Relaxed structures from a DFT study of one Ru atom on free-standing pristine monolayer GaS

They can include metastable forms and reference structures, such as a clean host or a free molecule. Learned potentials proposed many of the starting structures, and made any amorphous part.

A slab (Ga32RuS32), relaxed in r2SCAN+rVV10:
65
Lattice="14.3082 0 0 -7.1541 12.3913 0 0 0 19" pbc="T T F"
S 1.9 0.968 6.898
S 12.406 0.968 6.897
S -0.002 4.261 6.896
S 5.356 1.038 7.221
S 8.949 1.038 7.221
S 3.56 4.122 7.236
S 7.153 4.139 7.156
S 10.745 4.122 7.236
S -1.791 7.219 7.221
S 1.788 7.219 7.221
S 5.371 7.224 7.156
S 8.934 7.224 7.156
S -3.587 10.33 7.221
S -0.002 10.326 7.152
S 3.584 10.33 7.221
S 7.153 10.344 7.236
Ga -0.002 2.066 7.531
Ga 3.514 2.032 8.257
Ga 10.791 2.032 8.257
Ga 7.153 2.093 8.258
Ga -1.73 5.127 8.257
Ga 1.727 5.127 8.257
Ga 5.378 5.171 8.258
Ga 8.927 5.171 8.258
Ga -3.602 8.247 8.258
Ga 3.599 8.247 8.258
Ga 7.153 8.244 8.258
Ga -0.002 8.284 8.268
Ga -1.771 11.348 8.268
Ga 1.767 11.348 8.268
Ga -5.369 11.428 8.257
Ga 5.366 11.429 8.257
Ga -0.002 2.069 9.889
Ga 3.513 2.006 10.739
Ga 10.792 2.006 10.739
Ga 7.153 2.089 10.676
Ga -1.707 5.139 10.739
Ga 1.704 5.139 10.739
Ga 5.37 5.167 10.695
Ga 8.935 5.167 10.695
Ga -3.599 8.25 10.676
Ga 3.596 8.25 10.676
Ga -0.002 8.286 10.702
Ga 7.153 8.255 10.695
Ga -1.769 11.347 10.702
Ga 1.766 11.347 10.702
Ga -5.347 11.443 10.739
Ga 5.344 11.443 10.739
S 5.392 1.039 11.732
S 8.913 1.039 11.732
S 3.556 4.12 11.715
S 10.749 4.12 11.715
S -1.809 7.25 11.732
S 1.806 7.25 11.732
S -3.57 10.3 11.732
S 3.567 10.3 11.732
S 7.153 10.349 11.715
S 7.153 4.136 11.778
S 5.368 7.226 11.778
S 8.937 7.226 11.778
S -0.002 10.326 11.807
S 2.029 0.893 12.103
S 12.276 0.893 12.103
Ru -0.002 2.066 12.085
S -0.002 4.411 12.104

A slab (Ga32RuS32), relaxed in r2SCAN+rVV10:
65
Lattice="14.3082 0 0 -7.1541 12.3913 0 0 0 19" pbc="T T F"
S 1.841 1.065 6.429
S 12.519 1.065 6.43
S 0.026 4.19 6.435
S -3.513 10.321 6.434
S 3.565 10.321 6.434
S 7.18 10.312 6.43
S 5.389 1.059 6.537
S 8.971 1.059 6.537
S 3.611 4.14 6.537
S 7.18 4.147 6.537
S 10.749 4.14 6.537
S -1.765 7.243 6.495
S 1.817 7.243 6.494
S 5.402 7.242 6.536
S 8.959 7.241 6.536
S 0.026 10.345 6.495
Ga 0.026 2.101 7.452
Ga -5.322 11.366 7.45
Ga 5.374 11.365 7.45
Ga 3.586 2.072 7.616
Ga 7.18 2.084 7.614
Ga 10.775 2.072 7.616
Ga -1.755 5.18 7.567
Ga 1.807 5.181 7.566
Ga 5.394 5.178 7.613
Ga 8.966 5.178 7.613
Ga -3.547 8.283 7.566
Ga 0.026 8.277 7.562
Ga 3.598 8.284 7.566
Ga 7.18 8.297 7.616
Ga -1.766 11.368 7.566
Ga 1.818 11.368 7.566
Ga 0.026 2.116 9.883
Ga -5.309 11.358 9.882
Ga 5.361 11.357 9.882
Ga 7.18 2.083 10.05
Ga -1.759 5.18 10.007
Ga 1.811 5.18 10.007
Ga 5.393 5.178 10.05
Ga 8.967 5.178 10.05
Ga -3.549 8.28 10.007
Ga 0.026 8.277 10.001
Ga 3.601 8.281 10.007
Ga -1.764 11.371 10.007
Ga 1.816 11.371 10.007
Ga 3.564 2.059 10.082
Ga 10.796 2.059 10.083
Ga 7.18 8.322 10.082
S 1.67 0.965 11.059
S 5.386 1.034 11.109
S 8.974 1.034 11.109
S 12.69 0.965 11.057
S 0.026 4.126 11.063
S 3.587 4.149 11.109
S 7.18 4.147 11.131
S 10.773 4.149 11.11
S -1.76 7.246 11.079
S 1.812 7.246 11.079
S 5.381 7.257 11.109
S 8.979 7.257 11.109
S 0.026 10.34 11.079
S -3.569 10.353 11.062
S 3.621 10.353 11.063
S 7.18 10.509 11.055
Ru 0.022 0.009 12.571

A slab (Ga32RuS32), relaxed in r2SCAN+rVV10:
65
Lattice="14.3082 0 0 -7.1541 12.3913 0 0 0 19" pbc="T T F"
S 8.917 1.024 6.745
S 12.487 0.995 6.686
S -0.009 4.144 6.685
S 7.143 4.125 6.732
S 10.718 4.119 6.734
S -1.799 7.223 6.712
S 1.773 7.207 6.73
S 5.344 7.212 6.745
S 8.925 7.224 6.734
S -3.571 10.314 6.685
S -0.027 10.324 6.73
S 7.105 10.319 6.686
S 1.793 1.036 6.782
S 3.541 10.306 6.758
S 5.304 1.057 6.87
S 3.566 4.066 6.87
Ga -0.054 2.076 7.739
Ga -5.384 11.308 7.738
Ga 10.731 2.043 7.782
Ga 7.152 2.08 7.841
Ga -1.791 5.161 7.787
Ga 1.757 5.154 7.829
Ga 5.376 5.155 7.841
Ga 8.928 5.156 7.807
Ga 3.549 8.233 7.82
Ga -3.581 8.262 7.787
Ga -0.015 8.253 7.799
Ga 7.134 8.274 7.782
Ga -1.813 11.338 7.829
Ga 5.338 11.344 7.81
Ga 1.749 11.35 7.82
Ga 3.507 2.026 8.029
Ga -0.004 2.02 10.162
Ga 10.772 2.061 10.226
Ga -1.772 5.16 10.224
Ga 8.945 5.166 10.247
Ga -3.573 8.278 10.223
Ga -0.016 8.253 10.242
Ga 7.169 8.301 10.226
Ga -5.407 11.379 10.162
Ga 7.21 2.087 10.268
Ga 1.759 5.147 10.264
Ga 5.411 5.202 10.268
Ga 3.536 8.216 10.257
Ga -1.818 11.343 10.263
Ga 1.728 11.347 10.257
Ga 5.244 11.29 10.256
Ga 3.574 2.064 10.531
S 8.996 1.031 11.324
S -0.029 4.079 11.299
S 10.75 4.122 11.299
S -1.805 7.22 11.303
S 1.746 7.201 11.336
S 5.39 7.277 11.324
S 8.943 7.251 11.298
S -3.636 10.328 11.299
S -0.045 10.304 11.336
S 3.462 10.261 11.326
S 5.487 1.007 11.357
S 7.18 4.147 11.356
S 3.614 4.25 11.357
S 12.432 0.877 11.465
S 6.973 10.33 11.466
Ru 0.535 0.309 11.707
S 2.295 1.325 12.315

A slab (Ga32RuS32), relaxed in r2SCAN+rVV10:
65
Lattice="14.3082 0 0 -7.1541 12.3913 0 0 0 19" pbc="T T F"
S 1.829 1.136 6.688
S 12.478 1.135 6.691
S 7.152 10.191 6.718
S 5.373 1.034 7.002
S 8.932 1.034 7.001
S 7.153 4.129 6.99
S -0.002 4.209 6.999
S 3.582 4.172 7.002
S 10.723 4.171 7.001
S -1.811 7.306 7.023
S 1.807 7.306 7.022
S -0.002 10.355 7.044
S 5.388 7.24 7.109
S 8.916 7.24 7.109
S -3.707 10.416 7.248
S 3.703 10.416 7.25
Ga 0 2.001 7.861
Ga 3.516 2.052 7.975
Ga 10.788 2.052 7.976
Ga -5.682 11.543 7.969
Ga 5.679 11.542 7.97
Ga 7.153 2.074 8.076
Ga 5.38 5.145 8.098
Ga 8.925 5.144 8.098
Ga -1.799 5.217 8.055
Ga 1.795 5.218 8.055
Ga -3.607 8.282 8.147
Ga -0.002 8.295 8.108
Ga 3.603 8.281 8.147
Ga -1.802 11.394 8.119
Ga 1.797 11.394 8.119
Ga 7.153 8.37 8.151
Ru 0 0.05 9.743
Ga 3.524 2.002 10.431
Ga 10.779 2.002 10.432
Ga 7.153 2.047 10.518
Ga -0.002 2.343 10.467
Ga 5.368 5.076 10.524
Ga 8.937 5.076 10.524
Ga -1.828 5.223 10.492
Ga 1.824 5.223 10.493
Ga -1.787 11.375 10.541
Ga 1.783 11.375 10.54
Ga -3.588 8.197 10.562
Ga 3.584 8.196 10.562
Ga -0.002 8.275 10.555
Ga 7.152 8.209 10.668
Ga -5.639 11.099 10.973
Ga 5.637 11.1 10.971
S 3.543 4.066 11.544
S 10.762 4.066 11.545
S 5.329 1.046 11.58
S 8.975 1.045 11.58
S 1.721 1.059 11.553
S 12.584 1.059 11.551
S 7.152 4.077 11.634
S -0.002 4.261 11.603
S 5.338 7.111 11.627
S 8.967 7.111 11.627
S -1.785 7.235 11.649
S 1.782 7.235 11.65
S -3.603 10.293 11.597
S -0.002 10.336 11.644
S 3.6 10.294 11.595
S 7.152 9.897 12.312

A slab (Ga32RuS32), relaxed in r2SCAN+rVV10:
65
Lattice="14.3082 0 0 -7.1541 12.3913 0 0 0 19" pbc="T T F"
S 12.002 1.333 6.683
Ru 13.76 0.313 7.294
S 1.863 0.881 7.538
S 7.323 10.336 7.537
S 8.81 1.012 7.642
S 7.116 4.151 7.646
S 10.682 4.257 7.643
S 5.301 1.035 7.678
S 0.016 4.084 7.703
S 3.546 4.126 7.703
S -1.758 7.207 7.665
S 1.793 7.224 7.699
S 5.353 7.255 7.704
S 8.906 7.283 7.678
S -3.474 10.266 7.676
S 0.034 10.309 7.666
S 3.625 10.333 7.702
Ga 10.724 2.07 8.468
Ga 7.088 2.091 8.732
Ga -1.772 5.153 8.737
Ga 8.885 5.207 8.732
Ga -3.547 8.221 8.746
Ga -5.256 11.295 8.747
Ga 1.807 11.349 8.736
Ga -1.74 11.352 8.746
Ga -0.011 2.024 8.839
Ga 3.524 2.065 8.775
Ga 1.76 5.164 8.778
Ga 5.351 5.17 8.755
Ga 0.004 8.257 8.759
Ga 3.56 8.282 8.778
Ga 7.126 8.306 8.776
Ga 5.395 11.384 8.841
Ga 10.791 2.031 10.97
Ga 3.566 2.048 11.22
Ga 7.145 2.085 11.159
Ga -1.768 5.16 11.171
Ga 1.781 5.165 11.215
Ga 5.369 5.16 11.195
Ga 8.92 5.161 11.159
Ga -3.56 8.238 11.182
Ga 0.003 8.258 11.202
Ga 3.57 8.265 11.215
Ga 7.163 8.278 11.22
Ga -5.348 11.348 11.193
Ga 1.802 11.342 11.171
Ga -1.761 11.355 11.182
Ga 0.041 2.081 11.263
Ga 5.372 11.313 11.264
S 8.994 1.062 12.129
S 10.731 4.071 12.129
S 12.504 1.041 12.221
S -3.552 10.311 12.246
S 1.809 1.001 12.316
S 5.381 1.029 12.257
S -0.003 4.148 12.315
S 3.579 4.123 12.269
S 7.155 4.129 12.27
S -1.784 7.212 12.272
S 1.788 7.227 12.29
S 5.372 7.229 12.268
S 8.953 7.217 12.257
S 0.016 10.33 12.271
S 3.56 10.318 12.316
S 7.192 10.323 12.317

A slab (Ga32RuS32, net moment 2 μB), relaxed in r2SCAN+rVV10:
65
Lattice="14.3082 0 0 -7.1541 12.3913 0 0 0 19" pbc="T T F"
S 1.786 1.033 6.97
S 5.394 1.036 7.179
S 8.941 1.036 7.213
S 12.488 1.035 7.183
S 7.157 4.133 7.204
S 10.724 4.133 7.205
S -0.019 4.155 7.181
S 3.593 4.156 7.178
S -1.792 7.227 7.21
S 1.787 7.22 7.218
S 5.367 7.228 7.212
S 8.941 7.223 7.202
S -3.563 10.298 7.178
S -0.007 10.331 7.22
S 3.584 10.332 7.219
S 7.141 10.301 7.181
Ga 0 2.065 8.17
Ga 3.575 2.066 8.166
Ga -5.362 11.359 8.168
Ga 7.157 2.072 8.283
Ga 10.724 2.072 8.284
Ga 1.788 5.137 8.281
Ga -1.799 5.165 8.281
Ga 5.372 5.165 8.281
Ga 8.94 5.164 8.281
Ga -3.582 8.252 8.28
Ga -0.001 8.261 8.283
Ga 3.575 8.262 8.282
Ga 7.157 8.255 8.281
Ga -1.812 11.372 8.282
Ga 1.788 11.359 8.285
Ga 5.387 11.371 8.285
Ru 1.791 1.032 9.5
Ga 7.158 2.072 10.72
Ga 10.724 2.072 10.72
Ga 1.787 5.136 10.716
Ga -1.799 5.165 10.717
Ga 5.371 5.164 10.717
Ga 8.941 5.164 10.719
Ga -3.582 8.253 10.717
Ga -0.001 8.261 10.718
Ga 3.575 8.262 10.717
Ga 7.157 8.253 10.718
Ga -1.815 11.373 10.717
Ga 1.787 11.359 10.72
Ga 5.385 11.371 10.719
Ga 0 2.064 10.832
Ga 3.576 2.065 10.833
Ga -5.37 11.359 10.833
S 5.395 1.035 11.822
S 8.941 1.036 11.791
S 12.488 1.035 11.821
S 7.156 4.134 11.796
S 10.724 4.134 11.797
S -0.019 4.155 11.818
S 3.592 4.155 11.82
S -1.793 7.227 11.789
S 1.787 7.218 11.781
S 5.367 7.227 11.787
S 8.942 7.223 11.797
S -3.567 10.299 11.819
S -0.011 10.331 11.781
S 3.582 10.33 11.784
S 7.138 10.298 11.822
S 1.787 1.033 12.03

A slab (Ga32RuS32), relaxed in r2SCAN+rVV10:
65
Lattice="14.3082 0 0 -7.1541 12.3913 0 0 0 19" pbc="T T F"
S 12.522 1.167 6.896
S 3.468 10.264 6.899
S 7.27 10.263 6.897
S 1.775 1.026 7.237
S 5.368 1.044 7.156
S 8.961 1.026 7.237
S 0.004 4.124 7.222
S 3.587 4.129 7.156
S 7.15 4.129 7.156
S 10.733 4.123 7.222
S -1.786 7.231 7.152
S 1.8 7.236 7.222
S 5.368 7.249 7.237
S 8.936 7.235 7.222
S -3.582 10.334 7.222
S 0.011 10.334 7.222
Ga 5.37 11.363 7.531
Ga -0.058 2.032 8.257
Ga 10.793 2.031 8.257
Ga 3.594 2.076 8.258
Ga 7.142 2.076 8.258
Ga 5.368 5.149 8.258
Ga -1.786 5.189 8.268
Ga 1.815 5.152 8.258
Ga 8.921 5.152 8.258
Ga -3.555 8.252 8.268
Ga -0.017 8.252 8.268
Ga 3.581 8.334 8.258
Ga 7.155 8.333 8.257
Ga -5.424 11.327 8.257
Ga 1.853 11.328 8.258
Ga -1.785 11.389 8.258
Ga 5.371 11.363 9.89
Ga -0.081 2.044 10.739
Ga 10.817 2.043 10.739
Ga 3.585 2.071 10.695
Ga 7.151 2.071 10.695
Ga -1.786 5.19 10.702
Ga 1.812 5.154 10.676
Ga 5.368 5.159 10.695
Ga 8.925 5.154 10.676
Ga -3.553 8.251 10.702
Ga -0.019 8.251 10.702
Ga 3.559 8.347 10.74
Ga 7.177 8.347 10.739
Ga -5.426 11.301 10.739
Ga 1.853 11.301 10.74
Ga -1.786 11.385 10.676
S 1.771 1.024 11.714
S 8.964 1.024 11.715
S 0.021 4.154 11.732
S 10.715 4.154 11.732
S 1.782 7.204 11.733
S 8.954 7.204 11.732
S 5.368 7.253 11.715
S -3.547 10.335 11.732
S -0.025 10.334 11.733
S 5.368 1.04 11.778
S 3.584 4.13 11.778
S 7.152 4.131 11.778
S -1.786 7.231 11.808
S 12.522 1.315 12.104
S 3.338 10.189 12.104
S 7.399 10.188 12.104
Ru 5.368 11.361 12.086

A slab (Ga32RuS32, net moment 2 μB), relaxed in r2SCAN+rVV10:
65
Lattice="14.3082 0 0 -7.1541 12.3913 0 0 0 19" pbc="T T F"
S 1.984 1.17 6.743
S 7.133 10.092 6.744
S 5.404 1.049 7.221
S 8.966 1.022 7.186
S 7.188 4.112 7.179
S 10.754 4.117 7.186
S 1.775 7.238 7.169
S 5.38 7.199 7.25
S 8.95 7.188 7.22
S -1.81 7.261 7.202
S -0.039 10.331 7.202
S 12.561 1.01 7.348
S 3.611 4.135 7.25
S 0.022 4.176 7.26
S 3.55 10.287 7.261
S -3.763 10.434 7.421
Ga 0.287 2.042 8.042
Ga 5.53 11.125 8.044
Ga -5.788 11.605 7.999
Ga 3.552 2.015 8.245
Ga 7.187 8.308 8.242
Ga 7.194 2.067 8.281
Ga 10.727 2.068 8.289
Ga 5.42 5.132 8.291
Ga 8.963 5.129 8.28
Ga -1.818 5.192 8.285
Ga 1.837 5.21 8.287
Ga 3.563 8.198 8.287
Ga -3.619 8.281 8.293
Ga -0.009 8.268 8.276
Ga -1.826 11.387 8.293
Ga 1.75 11.372 8.286
Ru 13.978 0.193 9.499
Ga 7.194 2.067 10.719
Ga 10.728 2.068 10.713
Ga 5.421 5.132 10.709
Ga 8.963 5.13 10.719
Ga -1.818 5.192 10.714
Ga 1.837 5.21 10.711
Ga 3.563 8.198 10.711
Ga -3.618 8.281 10.706
Ga -0.009 8.267 10.723
Ga -1.826 11.387 10.706
Ga 1.751 11.372 10.715
Ga 3.552 2.016 10.759
Ga 7.187 8.308 10.755
Ga 0.287 2.042 10.955
Ga 5.531 11.125 10.955
Ga -5.787 11.605 11
S -3.763 10.434 11.578
S 12.562 1.01 11.653
S 0.022 4.175 11.739
S 5.381 7.199 11.749
S 3.551 10.286 11.739
S 5.405 1.048 11.779
S 8.966 1.022 11.814
S 3.611 4.135 11.75
S 7.188 4.112 11.821
S 10.754 4.118 11.815
S 1.776 7.237 11.83
S 8.95 7.189 11.779
S -1.81 7.262 11.798
S -0.039 10.331 11.797
S 1.982 1.17 12.257
S 7.134 10.091 12.254

A slab (Ga32RuS32, net moment 2 μB), relaxed in r2SCAN+rVV10:
65
Lattice="14.3082 0 0 -7.1541 12.3913 0 0 0 19" pbc="T T F"
S 12.322 1.17 6.745
S 7.172 10.091 6.744
S 5.339 1.022 7.187
S 8.9 1.048 7.22
S 3.552 4.118 7.187
S 7.118 4.112 7.179
S -1.778 7.237 7.17
S 5.355 7.189 7.22
S 1.807 7.262 7.202
S 0.035 10.331 7.202
S 1.743 1.01 7.349
S 10.695 4.135 7.251
S -0.025 4.176 7.26
S 8.925 7.199 7.251
S -3.553 10.287 7.259
S 3.76 10.435 7.422
Ga -0.29 2.042 8.044
Ga -5.533 11.123 8.044
Ga 5.784 11.603 8
Ga 10.752 2.015 8.244
Ga 7.119 8.309 8.245
Ga 3.577 2.069 8.29
Ga 7.112 2.067 8.281
Ga 5.344 5.13 8.281
Ga 8.885 5.133 8.291
Ga -1.839 5.21 8.288
Ga 1.815 5.192 8.286
Ga -3.565 8.199 8.287
Ga 0.006 8.268 8.277
Ga 3.616 8.281 8.294
Ga -1.754 11.372 8.285
Ga 1.822 11.387 8.294
Ru 0.329 0.192 9.5
Ga 3.577 2.069 10.713
Ga 7.112 2.067 10.719
Ga 5.344 5.13 10.719
Ga 8.885 5.133 10.709
Ga -1.839 5.209 10.712
Ga 1.815 5.192 10.714
Ga -3.565 8.199 10.712
Ga 0.006 8.268 10.723
Ga 3.616 8.281 10.706
Ga -1.754 11.371 10.714
Ga 1.822 11.387 10.707
Ga 10.752 2.015 10.755
Ga 7.119 8.309 10.756
Ga -0.29 2.042 10.954
Ga -5.533 11.124 10.955
Ga 5.784 11.603 11.001
S 3.759 10.434 11.578
S 1.742 1.01 11.652
S 10.695 4.135 11.749
S -0.025 4.175 11.74
S 8.926 7.199 11.749
S -3.553 10.286 11.74
S 5.339 1.022 11.813
S 8.901 1.048 11.78
S 3.552 4.118 11.814
S 7.118 4.112 11.821
S -1.778 7.238 11.83
S 5.355 7.189 11.78
S 1.808 7.262 11.798
S 0.035 10.331 11.798
S 12.322 1.17 12.254
S 7.172 10.091 12.256
